Relaxed structures from a DFT study of Sn at the coincidence interface of Mo(110) with O-terminated α-quartz SiO2(0001)

They can include metastable forms and reference structures, such as a clean host or a free molecule. Learned potentials proposed many of the starting structures, and made any amorphous part.

A periodic cell (Mo100O72Si30Sn), relaxed in r2SCAN with the first 35 atoms held:
203
Lattice="-5.4572 7.7176 0 -11.8239 -5.1451 0 0.0711 -0.8247 23.7967" pbc="T T T"
Mo -11.497 -1.322 0.016
Mo -6.066 6.372 0.036
Mo -10.755 -3.882 0.142
Mo -14.227 -1.244 0.085
Mo -3.311 -1.147 0.101
Mo -9.755 1.146 0.109
Mo -10.728 4.047 0.104
Mo -8.928 -1.288 0.152
Mo -15.163 1.236 0.177
Mo -4.249 1.394 0.173
Mo -5.194 3.97 0.153
Si -12.531 -2.792 21.05
Si -7.523 -2.19 21.165
Si -2.848 -1.933 21.163
Si -14.877 1.474 21.179
Si -10.098 1.715 21.177
Si -5.642 1.717 21.191
O -11.284 -2.181 21.86
O -13.486 1.748 22.001
O -7.02 1.66 22.048
O -8.462 -3.113 22.134
O -4.182 -2.129 22.053
O -1.855 1.932 22.136
O -6.837 -1.115 22.19
O -10.925 0.724 22.181
O -9.459 2.805 22.216
O -1.784 -1.354 22.317
O -4.506 1.902 22.337
O -16.039 1.476 22.351
Mo -13.236 3.101 23.634
Mo -7.103 0.399 23.694
Mo -1.542 0.508 23.728
Mo -12.432 0.595 23.664
Mo -7.851 2.904 23.659
Mo -5.852 -2.061 23.792
Mo -11.586 2.618 2.147
Mo -11.582 -5.103 2.213
Mo -9.723 -2.567 2.225
Mo -7.019 -2.511 2.249
Mo -13.323 0.014 2.227
Mo -10.664 0.044 2.244
Mo -5.203 0.037 2.208
Mo -14.248 2.586 2.195
Mo -8.793 2.595 2.152
Mo -6.12 2.617 2.203
Mo -3.336 2.593 2.227
Mo -9.715 5.157 2.214
Mo -7.019 5.184 2.208
Mo -12.468 -2.542 2.255
Mo -7.892 -0.003 2.251
Mo -2.428 0.027 2.277
Mo -4.253 5.174 2.261
Mo -6.08 -1.273 4.449
Mo -9.743 1.317 4.447
Mo -10.622 3.878 4.436
Mo -7.919 3.878 4.448
Mo -10.625 -3.843 4.465
Mo -14.272 -1.25 4.473
Mo -11.542 -1.278 4.468
Mo -3.367 -1.252 4.463
Mo -8.828 -1.249 4.462
Mo -15.177 1.313 4.462
Mo -12.45 1.319 4.452
Mo -7.01 1.309 4.452
Mo -4.27 1.314 4.471
Mo -1.545 1.318 4.464
Mo -13.362 3.888 4.46
Mo -5.186 3.874 4.458
Mo -6.089 6.447 4.472
Mo -11.542 -5.107 6.675
Mo -12.456 -2.556 6.661
Mo -6.991 -2.555 6.67
Mo -9.727 -2.537 6.712
Mo -13.349 0.012 6.686
Mo -10.634 0.042 6.672
Mo -7.898 0.02 6.67
Mo -5.18 0.031 6.684
Mo -2.436 0.026 6.701
Mo -14.269 2.59 6.667
Mo -11.548 2.607 6.681
Mo -8.818 2.61 6.681
Mo -6.094 2.608 6.678
Mo -3.368 2.597 6.684
Mo -9.729 5.169 6.686
Mo -6.992 5.174 6.684
Mo -4.273 5.176 6.68
Mo -10.562 -3.903 8.908
Mo -14.38 -1.258 8.918
Mo -6.074 -1.276 8.908
Mo -3.355 -1.251 8.921
Mo -8.8 -1.244 8.906
Mo -15.179 1.316 8.884
Mo -12.47 1.35 8.879
Mo -9.716 1.312 8.91
Mo -7.005 1.349 8.897
Mo -4.229 1.28 8.895
Mo -13.349 3.875 8.949
Mo -10.609 3.883 8.944
Mo -7.929 3.896 8.95
Mo -5.178 3.908 8.937
Mo -6.084 6.459 8.874
Mo -1.521 1.341 9.007
Sn -11.618 -1.366 9.19
Mo -6.992 5.327 10.945
Mo -11.474 -5.131 11.03
Mo -7.878 0.014 10.976
Mo -5.193 0.042 10.953
Mo -11.512 2.499 10.972
Mo -7.119 -2.382 11.136
Mo -13.408 0.119 11.058
Mo -5.963 2.445 11.051
Mo -4.28 5.223 11.143
Mo -2.263 0.092 11.17
Mo -3.524 2.549 11.217
Mo -14.209 2.579 11.176
Mo -9.518 -2.475 11.263
Mo -10.659 0.202 11.268
Mo -8.775 2.794 11.305
Mo -9.751 4.966 11.286
O -10.195 -4.13 12.522
O -14.697 -0.963 12.506
O -4.098 -0.829 12.502
O -8.947 0.795 12.616
O -12.715 2.74 12.718
O -7.184 2.854 12.733
O -5.8 5.072 12.682
O -5.871 -2.8 12.817
O -0.636 0.123 12.834
O -2.955 1.381 12.835
O -10.132 -1.412 12.923
O -12.435 0.018 12.873
Si -13.571 -0.752 13.728
Si -3.671 0.205 13.701
Si -11.92 3.712 13.748
Si -6.455 3.974 13.671
Si -11.172 -4.709 13.765
Si -9.296 -0.317 13.785
O -13.029 -2.142 14.295
O -15.764 1.765 14.306
O -7.976 -0.909 14.509
O -10.731 2.93 14.529
O -5.283 3.249 14.507
O -4.92 0.675 14.604
O -2.63 -0.525 14.685
O -7.504 4.622 14.699
O -7.516 -3.464 14.852
O -10.194 0.377 14.925
O -14.196 -0.061 15.041
O -11.504 -3.926 15.137
Si -5.387 1.956 15.467
Si -7.783 -2.074 15.625
Si -15.22 1.032 15.631
Si -10.52 1.778 15.65
Si -8.059 5.849 15.573
Si -12.504 -2.772 15.675
O -4.079 -2.289 16.043
O -6.89 1.72 15.977
O -4.657 5.525 16.404
O -9.117 -2.203 16.495
O -11.86 1.571 16.493
O -11.68 -1.754 16.621
O -6.559 -1.747 16.604
O -1.905 1.834 16.581
O -14.421 1.957 16.694
O -9.334 2.176 16.667
O -4.479 2.246 16.748
O -7.154 6.168 16.861
Si -5.108 -1.98 17.24
Si -7.861 1.903 17.252
Si -10.334 -1.908 17.502
Si -13.044 1.831 17.54
Si -5.692 6.066 17.524
Si -3.1 2.336 17.554
O -11.56 -5.371 18.049
O -4.686 -0.609 17.967
O -14.731 -1.299 18.08
O -7.776 0.56 18.153
O -7.442 3.166 18.166
O -10.527 4.508 18.289
O -10.098 -0.551 18.352
O -12.782 3.209 18.35
O -10.424 -3.117 18.547
O -13.086 0.619 18.604
O -3.231 1.389 18.849
O -5.781 5.093 18.797
Si -10.954 -4.461 19.226
Si -8.774 -0.164 19.206
Si -13.911 -0.587 19.279
Si -4.072 0.086 19.277
Si -11.52 3.672 19.257
Si -6.683 3.903 19.384
O -8.2 -1.512 19.867
O -10.862 2.362 19.914
O -12.971 -1.694 19.952
O -2.997 -0.866 19.987
O -15.19 2.571 20.037
O -5.656 2.942 20.153
O -12.139 -4.153 20.271
O -5.284 0.413 20.301
O -14.861 0.03 20.438
O -8.985 0.828 20.439
O -6.403 -3.131 20.52
O -7.754 4.435 20.473

A periodic cell (Mo100O72Si30Sn), relaxed in r2SCAN with the first 35 atoms held:
203
Lattice="-5.4572 7.7176 0 -11.8239 -5.1451 0 0.0711 -0.8247 23.7967" pbc="T T T"
Mo -11.497 -1.322 0.016
Mo -6.066 6.372 0.036
Mo -10.755 -3.882 0.142
Mo -14.227 -1.244 0.085
Mo -3.311 -1.147 0.101
Mo -9.755 1.146 0.109
Mo -10.728 4.047 0.104
Mo -8.928 -1.288 0.152
Mo -15.163 1.236 0.177
Mo -4.249 1.394 0.173
Mo -5.194 3.97 0.153
Si -12.531 -2.792 21.05
Si -7.523 -2.19 21.165
Si -2.848 -1.933 21.163
Si -14.877 1.474 21.179
Si -10.098 1.715 21.177
Si -5.642 1.717 21.191
O -11.284 -2.181 21.86
O -13.486 1.748 22.001
O -7.02 1.66 22.048
O -8.462 -3.113 22.134
O -4.182 -2.129 22.053
O -1.855 1.932 22.136
O -6.837 -1.115 22.19
O -10.925 0.724 22.181
O -9.459 2.805 22.216
O -1.784 -1.354 22.317
O -4.506 1.902 22.337
O -16.039 1.476 22.351
Mo -13.236 3.101 23.634
Mo -7.103 0.399 23.694
Mo -1.542 0.508 23.728
Mo -12.432 0.595 23.664
Mo -7.851 2.904 23.659
Mo -5.852 -2.061 23.792
Mo -11.589 2.619 2.142
Mo -11.585 -5.105 2.209
Mo -9.728 -2.567 2.225
Mo -13.325 0.013 2.229
Mo -10.669 0.045 2.242
Mo -7.895 -0.005 2.247
Mo -5.207 0.037 2.207
Mo -14.249 2.586 2.2
Mo -8.798 2.593 2.155
Mo -6.123 2.618 2.203
Mo -3.342 2.594 2.223
Mo -9.718 5.159 2.213
Mo -7.021 5.182 2.206
Mo -12.471 -2.542 2.253
Mo -7.025 -2.511 2.251
Mo -2.431 0.03 2.281
Mo -4.255 5.175 2.261
Mo -6.09 -1.272 4.446
Mo -9.75 1.32 4.439
Mo -7.014 1.314 4.447
Mo -13.362 3.884 4.448
Mo -10.63 3.878 4.432
Mo -7.922 3.883 4.446
Mo -10.635 -3.837 4.468
Mo -14.274 -1.252 4.478
Mo -11.551 -1.282 4.476
Mo -3.373 -1.255 4.458
Mo -8.842 -1.244 4.465
Mo -15.186 1.319 4.457
Mo -12.452 1.315 4.462
Mo -4.28 1.314 4.467
Mo -1.551 1.313 4.465
Mo -5.191 3.878 4.458
Mo -6.088 6.448 4.467
Mo -11.554 -5.106 6.68
Mo -9.737 -2.552 6.697
Mo -7.007 -2.554 6.669
Mo -12.454 -2.541 6.696
Mo -13.371 0.007 6.68
Mo -10.653 0.028 6.703
Mo -7.922 0.019 6.662
Mo -5.191 0.035 6.673
Mo -2.448 0.028 6.689
Mo -14.29 2.594 6.681
Mo -11.566 2.598 6.678
Mo -8.838 2.603 6.671
Mo -6.104 2.598 6.67
Mo -3.366 2.596 6.688
Mo -9.743 5.17 6.67
Mo -7.01 5.174 6.678
Mo -4.275 5.161 6.688
Mo -10.632 -3.825 8.929
Mo -14.294 -1.28 8.937
Mo -6.1 -1.277 8.872
Mo -8.872 -1.241 8.899
Mo -3.381 -1.242 8.907
Mo -15.187 1.308 8.884
Mo -12.472 1.305 8.878
Mo -9.758 1.289 8.899
Mo -7.029 1.335 8.876
Mo -4.25 1.285 8.888
Mo -13.389 3.876 8.931
Mo -10.622 3.88 8.942
Mo -7.915 3.918 8.88
Mo -5.179 3.902 8.911
Mo -6.094 6.453 8.874
Mo -11.579 -1.273 9.026
Mo -1.55 1.314 8.996
Mo -11.501 -5.167 11.013
Mo -7.866 -0.037 10.995
Mo -5.29 0.044 10.977
Mo -13.436 0.056 11.042
Mo -11.659 2.448 10.981
Mo -7.043 5.285 10.987
Mo -7.135 -2.44 11.053
Mo -5.988 2.473 11.053
Mo -4.308 5.2 11.13
Mo -9.593 -2.519 11.227
Mo -10.805 -0.045 11.231
Mo -2.245 0.08 11.187
Mo -3.536 2.536 11.178
Mo -14.231 2.577 11.158
Mo -9.682 5.351 11.15
Sn -8.903 2.738 11.297
O -10.211 -4.146 12.51
O -14.715 -0.972 12.494
O -11.413 4.619 12.616
O -4.468 -0.845 12.683
O -8.788 0.652 12.69
O -5.767 5.114 12.707
O -12.412 -0.117 12.824
O -0.666 0.152 12.808
O -3.035 1.298 12.785
O -12.834 2.52 12.802
O -10.162 -1.452 12.899
O -6.869 2.746 12.866
Si -13.587 -0.785 13.719
Si -3.763 0.183 13.73
Si -11.964 3.535 13.72
Si -6.317 3.984 13.735
Si -11.2 -4.715 13.752
Si -9.264 -0.418 13.799
O -13.122 -2.184 14.326
O -15.802 1.76 14.306
O -7.975 -1.072 14.517
O -10.725 2.803 14.472
O -2.659 -0.575 14.621
O -4.872 0.772 14.722
O -5.134 3.388 14.669
O -7.46 4.597 14.694
O -7.458 -3.574 14.878
O -14.156 -0.006 15.001
O -10.158 0.274 14.952
O -11.539 -3.937 15.123
Si -8.039 5.826 15.545
Si -15.202 1.051 15.622
Si -10.504 1.694 15.634
Si -5.349 2.052 15.559
Si -12.536 -2.796 15.692
Si -7.759 -2.195 15.656
O -6.88 1.816 15.984
O -4.048 -2.315 16.055
O -4.604 5.534 16.437
O -9.101 -2.325 16.518
O -11.849 1.506 16.479
O -11.671 -1.789 16.613
O -6.542 -1.816 16.628
O -1.928 1.815 16.614
O -14.393 1.981 16.675
O -9.342 2.146 16.656
O -7.116 6.193 16.811
O -4.517 2.261 16.904
Si -5.074 -1.99 17.251
Si -7.865 1.923 17.252
Si -10.32 -1.94 17.495
Si -13.018 1.833 17.523
Si -5.678 6.072 17.518
Si -3.091 2.336 17.619
O -4.669 -0.596 17.955
O -11.558 -5.364 18.055
O -14.691 -1.29 18.093
O -7.751 0.573 18.147
O -7.493 3.183 18.191
O -10.06 -0.561 18.301
O -12.73 3.223 18.304
O -10.472 4.524 18.331
O -10.445 -3.101 18.589
O -13.081 0.651 18.621
O -5.799 5.095 18.786
O -3.197 1.39 18.915
Si -10.961 -4.462 19.24
Si -8.758 -0.161 19.187
Si -13.888 -0.569 19.291
Si -4.068 0.085 19.282
Si -11.498 3.679 19.255
Si -6.692 3.904 19.388
O -8.191 -1.505 19.865
O -10.868 2.361 19.919
O -12.949 -1.679 19.961
O -3.001 -0.889 19.974
O -15.188 2.571 20.039
O -5.658 2.935 20.143
O -12.147 -4.164 20.286
O -5.282 0.408 20.306
O -14.856 0.028 20.446
O -8.995 0.826 20.423
O -6.411 -3.138 20.519
O -7.738 4.429 20.502

A periodic cell (Mo100O72Si30Sn), relaxed in r2SCAN with the first 35 atoms held:
203
Lattice="-5.4572 7.7176 0 -11.8239 -5.1451 0 0.0711 -0.8247 23.7967" pbc="T T T"
Mo -11.497 -1.322 0.016
Mo -6.066 6.372 0.036
Mo -10.755 -3.882 0.142
Mo -14.227 -1.244 0.085
Mo -3.311 -1.147 0.101
Mo -9.755 1.146 0.109
Mo -10.728 4.047 0.104
Mo -8.928 -1.288 0.152
Mo -15.163 1.236 0.177
Mo -4.249 1.394 0.173
Mo -5.194 3.97 0.153
Si -12.531 -2.792 21.05
Si -7.523 -2.19 21.165
Si -2.848 -1.933 21.163
Si -14.877 1.474 21.179
Si -10.098 1.715 21.177
Si -5.642 1.717 21.191
O -11.284 -2.181 21.86
O -13.486 1.748 22.001
O -7.02 1.66 22.048
O -8.462 -3.113 22.134
O -4.182 -2.129 22.053
O -1.855 1.932 22.136
O -6.837 -1.115 22.19
O -10.925 0.724 22.181
O -9.459 2.805 22.216
O -1.784 -1.354 22.317
O -4.506 1.902 22.337
O -16.039 1.476 22.351
Mo -13.236 3.101 23.634
Mo -7.103 0.399 23.694
Mo -1.542 0.508 23.728
Mo -12.432 0.595 23.664
Mo -7.851 2.904 23.659
Mo -5.852 -2.061 23.792
Mo -11.589 2.618 2.144
Mo -8.8 2.589 2.149
Mo -11.583 -5.106 2.209
Mo -9.728 -2.567 2.225
Mo -7.027 -2.513 2.248
Mo -13.325 0.014 2.229
Mo -10.671 0.042 2.244
Mo -7.897 -0.006 2.247
Mo -5.21 0.035 2.203
Mo -14.253 2.585 2.2
Mo -6.125 2.615 2.201
Mo -3.341 2.593 2.223
Mo -9.719 5.159 2.212
Mo -7.022 5.18 2.203
Mo -12.471 -2.542 2.252
Mo -2.429 0.029 2.278
Mo -4.255 5.173 2.262
Mo -6.092 -1.277 4.444
Mo -9.752 1.318 4.438
Mo -7.018 1.313 4.442
Mo -10.637 3.869 4.424
Mo -7.925 3.88 4.439
Mo -10.638 -3.838 4.475
Mo -14.272 -1.256 4.482
Mo -11.547 -1.276 4.477
Mo -3.378 -1.258 4.451
Mo -8.843 -1.248 4.465
Mo -15.185 1.314 4.462
Mo -12.46 1.315 4.46
Mo -4.282 1.31 4.462
Mo -1.548 1.31 4.46
Mo -13.364 3.879 4.455
Mo -5.188 3.873 4.45
Mo -6.089 6.441 4.47
Mo -11.543 -5.115 6.673
Mo -9.74 -2.561 6.709
Mo -7.012 -2.56 6.664
Mo -12.458 -2.549 6.704
Mo -13.369 0.01 6.691
Mo -10.664 0.025 6.7
Mo -7.933 0.014 6.664
Mo -5.202 0.034 6.66
Mo -2.444 0.029 6.668
Mo -14.293 2.593 6.693
Mo -11.562 2.591 6.692
Mo -8.844 2.599 6.672
Mo -6.105 2.599 6.663
Mo -3.376 2.598 6.673
Mo -9.745 5.159 6.662
Mo -7 5.164 6.657
Mo -4.276 5.164 6.698
Mo -3.407 -1.325 8.816
Mo -1.513 1.363 8.84
Mo -14.296 -1.269 8.946
Mo -6.11 -1.294 8.877
Mo -8.88 -1.23 8.899
Mo -15.188 1.302 8.901
Mo -12.465 1.315 8.91
Mo -9.747 1.307 8.938
Mo -7.047 1.34 8.88
Mo -4.27 1.286 8.867
Mo -10.631 3.861 8.949
Mo -7.945 3.869 8.911
Mo -5.168 3.881 8.909
Mo -6.101 6.45 8.887
Mo -10.627 -3.826 8.97
Mo -11.568 -1.256 9.047
Mo -13.385 3.858 8.954
Mo -7.028 5.185 10.935
Mo -7.114 -2.465 11.019
Mo -7.889 0.029 10.96
Mo -5.335 0.008 10.971
Sn -2.398 0.033 11.025
Mo -11.53 2.49 11.037
Mo -6.034 2.48 11.022
Mo -11.439 -5.194 11.131
Mo -13.449 0.059 11.057
Mo -9.554 -2.481 11.242
Mo -10.832 -0.052 11.239
Mo -14.27 2.558 11.18
Mo -8.822 2.697 11.227
Mo -9.636 5.231 11.194
Mo -4.312 5.191 11.152
Mo -3.61 2.485 11.304
O -14.712 -0.97 12.521
O -11.337 4.536 12.547
O -10.069 -4.04 12.575
O -8.928 0.84 12.577
O -4.535 -0.857 12.691
O -7.228 2.861 12.714
O -5.8 5.036 12.7
O -12.423 -0.091 12.837
O -12.816 2.53 12.787
O -10.13 -1.356 12.89
O -0.448 0.116 12.968
O -3.265 1.482 13.069
Si -13.567 -0.822 13.732
Si -9.272 -0.259 13.745
Si -11.997 3.578 13.713
Si -6.462 3.932 13.68
Si -10.998 -4.647 13.85
Si -3.86 0.168 13.782
O -12.988 -2.203 14.281
O -15.537 1.851 14.351
O -7.957 -0.871 14.463
O -5.302 3.161 14.49
O -2.692 -0.607 14.584
O -10.79 2.907 14.557
O -7.538 -3.41 14.746
O -7.495 4.568 14.731
O -10.174 0.389 14.906
O -4.995 0.561 14.867
O -14.163 -0.126 15.06
O -11.402 -3.899 15.228
Si -5.422 1.948 15.547
Si -8.066 5.828 15.541
Si -7.781 -2.043 15.575
Si -12.492 -2.79 15.692
Si -15.156 1 15.655
Si -10.542 1.756 15.67
O -6.944 1.788 16.026
O -4.071 -2.318 16.058
O -4.666 5.538 16.339
O -9.121 -2.165 16.444
O -11.878 1.499 16.503
O -6.559 -1.77 16.572
O -11.703 -1.741 16.642
O -1.927 1.836 16.569
O -9.391 2.176 16.711
O -14.406 1.879 16.785
O -4.518 2.33 16.812
O -7.149 6.206 16.811
Si -5.108 -1.964 17.229
Si -7.914 1.918 17.294
Si -10.33 -1.913 17.479
Si -5.695 6.062 17.478
Si -13.012 1.799 17.593
Si -3.104 2.358 17.561
O -4.698 -0.581 17.947
O -11.556 -5.397 18.053
O -14.694 -1.275 18.076
O -7.795 0.556 18.164
O -7.523 3.165 18.231
O -12.744 3.207 18.344
O -10.525 4.555 18.314
O -10.103 -0.573 18.359
O -10.394 -3.147 18.5
O -13.03 0.625 18.695
O -5.789 5.059 18.731
O -3.223 1.398 18.851
Si -10.944 -4.469 19.21
Si -8.784 -0.179 19.214
Si -13.902 -0.582 19.301
Si -4.073 0.093 19.266
Si -11.5 3.687 19.264
Si -6.683 3.902 19.387
O -8.19 -1.527 19.858
O -10.825 2.376 19.902
O -12.975 -1.697 19.965
O -3.01 -0.879 19.974
O -15.183 2.57 20.035
O -5.649 2.942 20.151
O -12.125 -4.141 20.256
O -5.281 0.415 20.299
O -14.874 0.025 20.447
O -6.404 -3.148 20.543
O -8.995 0.797 20.459
O -7.72 4.443 20.502

A slab (Mo101O72Si30Sn, net moment 3.5 μB), relaxed in r2SCAN with the first 35 atoms held:
204
Lattice="-5.4572 7.7176 0 -11.8239 -5.1451 0 0 0 35.64" pbc="T T F"
Si -12.531 -2.792 15.338
Si -7.523 -2.19 15.453
Si -14.877 1.474 15.468
Si -10.098 1.715 15.466
Si -5.642 1.717 15.479
Si -8.305 5.784 15.452
O -11.284 -2.181 16.149
O -13.486 1.748 16.289
O -7.02 1.66 16.337
O -9.639 5.588 16.342
O -8.462 -3.113 16.423
O -1.855 1.932 16.425
O -6.837 -1.115 16.478
O -10.925 0.724 16.47
O -9.459 2.805 16.505
O -16.039 1.476 16.639
O -4.506 1.902 16.625
O -7.241 6.363 16.605
Mo -7.851 2.904 17.947
Mo -13.236 3.101 17.922
Mo -7.103 0.399 17.982
Mo -1.542 0.508 18.017
Mo -12.432 0.595 17.952
Mo -11.426 -2.147 18.101
Mo -5.852 -2.061 18.081
Mo -5.995 5.548 18.121
Mo -8.857 -2.112 18.238
Mo -9.684 0.322 18.194
Mo -16.141 3.01 18.227
Mo -5.123 3.145 18.238
Mo -2.332 3.076 18.17
Mo -10.656 3.222 18.189
Mo -8.697 5.745 18.187
Mo -15.092 0.411 18.263
Mo -4.177 0.569 18.258
O -3.885 0.288 6.492
O -6.858 4.26 6.544
O -13.824 -0.548 6.609
O -9.394 -0.782 6.69
O -11.232 -4.001 6.814
O -12.022 2.922 6.924
O -3.333 3.767 7.004
O -8.006 1.275 7.314
O -9.921 -3.285 7.416
O -9.959 5.661 7.54
O -5.911 -2.203 7.771
Si -3.975 -0.498 7.883
Si -8.972 0.089 7.99
O -8.261 2.532 7.99
Si -6.903 3.515 7.965
Si -13.982 -1.158 8.093
Si -11.826 3.933 8.133
Si -10.668 -4.45 8.262
O -5.565 2.69 8.345
O -15.46 1.847 8.549
O -13.083 -2.357 8.65
O -2.563 -0.825 8.641
O -10.206 0.739 8.815
O -4.87 0.251 9.017
O -13.185 4.335 8.971
O -8.111 -0.748 9.072
O -10.797 3.3 9.223
O -7.204 4.45 9.263
O -14.233 -0.26 9.405
O -11.473 -4.098 9.623
Si -5.307 1.69 9.578
Si -7.912 5.78 9.809
Si -7.826 -2.078 9.921
Si -15.125 0.992 9.876
Si -10.451 1.889 9.911
Si -12.44 -2.866 10.034
O -9.356 5.405 10.409
O -6.642 1.543 10.455
O -4.193 2.334 10.566
O -4.632 5.592 10.605
O -6.486 -1.937 10.8
O -11.577 -1.732 10.809
O -11.697 1.451 10.847
O -14.294 1.871 10.946
O -9.185 2.039 10.905
O -9.027 -2.297 10.97
O -1.723 1.793 11.101
O -7.073 6.387 11.055
Si -5.056 -2.095 11.48
Si -7.755 1.779 11.565
Si -3.105 2.329 11.738
Si -5.654 6.102 11.74
Si -10.324 -1.903 11.811
Si -12.939 1.745 11.808
O -4.791 -0.739 12.313
O -16.9 2.284 12.415
O -2.978 3.82 12.37
O -7.731 0.448 12.497
O -7.443 3.04 12.532
O -10.475 4.392 12.548
O -12.763 3.137 12.631
O -10.129 -0.535 12.664
O -10.541 -3.062 12.903
O -13.062 0.551 12.897
O -3.477 1.39 12.997
O -5.821 5.045 12.952
Si -13.953 -0.614 13.542
Si -8.8 -0.184 13.513
Si -4.158 0.046 13.539
Si -11.52 3.651 13.521
Si -10.945 -4.451 13.559
Si -6.674 3.887 13.647
O -8.304 -1.535 14.226
O -13.036 -1.718 14.264
O -3.034 -0.809 14.323
O -10.911 2.357 14.257
O -15.162 2.643 14.402
O -5.639 2.991 14.503
O -12.146 -4.182 14.612
O -5.335 0.403 14.608
O -14.885 0.047 14.709
O -8.981 0.841 14.736
O -7.734 4.464 14.744
O -11.862 4.624 14.756
Mo -11.513 1.797 20.226
Mo -8.725 1.764 20.245
Mo -12.398 -3.367 20.34
Mo -9.654 -3.391 20.312
Mo -13.25 -0.811 20.317
Mo -10.594 -0.782 20.331
Mo -7.817 -0.83 20.333
Mo -5.133 -0.787 20.291
Mo -14.176 1.759 20.282
Mo -6.05 1.795 20.289
Mo -3.266 1.77 20.311
Mo -9.641 4.336 20.302
Mo -12.406 4.378 20.337
Mo -6.948 4.355 20.296
Mo -4.183 4.353 20.349
Mo -5.145 6.933 20.294
Mo -2.356 -0.797 20.372
Mo -8.758 -2.072 22.547
Mo -6.01 -2.095 22.538
Mo -15.112 0.493 22.542
Mo -12.376 0.491 22.546
Mo -9.669 0.499 22.514
Mo -6.935 0.484 22.54
Mo -5.113 3.049 22.549
Mo -13.284 3.059 22.535
Mo -10.553 3.052 22.524
Mo -7.841 3.058 22.535
Mo -8.757 5.637 22.541
Mo -11.468 -2.1 22.566
Mo -4.208 0.489 22.556
Mo -1.475 0.487 22.554
Mo -16.015 3.052 22.554
Mo -2.377 3.069 22.562
Mo -6.015 5.622 22.564
Mo -12.382 -3.37 24.773
Mo -9.649 -3.379 24.783
Mo -13.296 -0.801 24.769
Mo -10.561 -0.8 24.783
Mo -7.84 -0.797 24.762
Mo -5.106 -0.798 24.775
Mo -2.379 -0.795 24.787
Mo -14.205 1.771 24.779
Mo -11.472 1.768 24.764
Mo -8.75 1.772 24.766
Mo -6.023 1.78 24.767
Mo -3.291 1.773 24.783
Mo -12.384 4.342 24.757
Mo -9.654 4.347 24.771
Mo -4.194 4.344 24.789
Mo -6.933 4.353 24.765
Mo -5.105 6.923 24.777
Mo -11.475 -2.077 27.007
Mo -8.731 -2.098 27.013
Mo -6.013 -2.081 27.008
Mo -15.112 0.486 26.994
Mo -12.393 0.498 27.009
Mo -9.668 0.475 27.019
Mo -6.934 0.486 27.013
Mo -4.215 0.5 27.015
Mo -1.471 0.48 27.012
Mo -2.364 3.048 27.039
Mo -16.036 3.072 27.035
Mo -13.278 3.053 27.005
Mo -10.565 3.069 27.009
Mo -7.839 3.052 27.011
Mo -5.123 3.069 27.003
Mo -8.735 5.643 27.023
Mo -6.009 5.623 27.012
Mo -9.557 -3.377 29.118
Mo -10.597 -0.841 29.141
Mo -7.819 -0.789 29.131
Mo -5.131 -0.81 29.134
Mo -2.349 -0.75 29.14
Mo -13.353 -0.714 29.125
Mo -8.775 1.745 29.136
Mo -11.476 1.79 29.142
Mo -6.051 1.778 29.149
Mo -3.388 1.788 29.123
Mo -12.351 4.341 29.149
Mo -6.924 4.328 29.146
Mo -9.628 4.377 29.132
Mo -5.047 6.837 29.125
Mo -14.164 1.768 29.159
Mo -4.236 4.355 29.161
Sn -12.384 -3.369 29.655
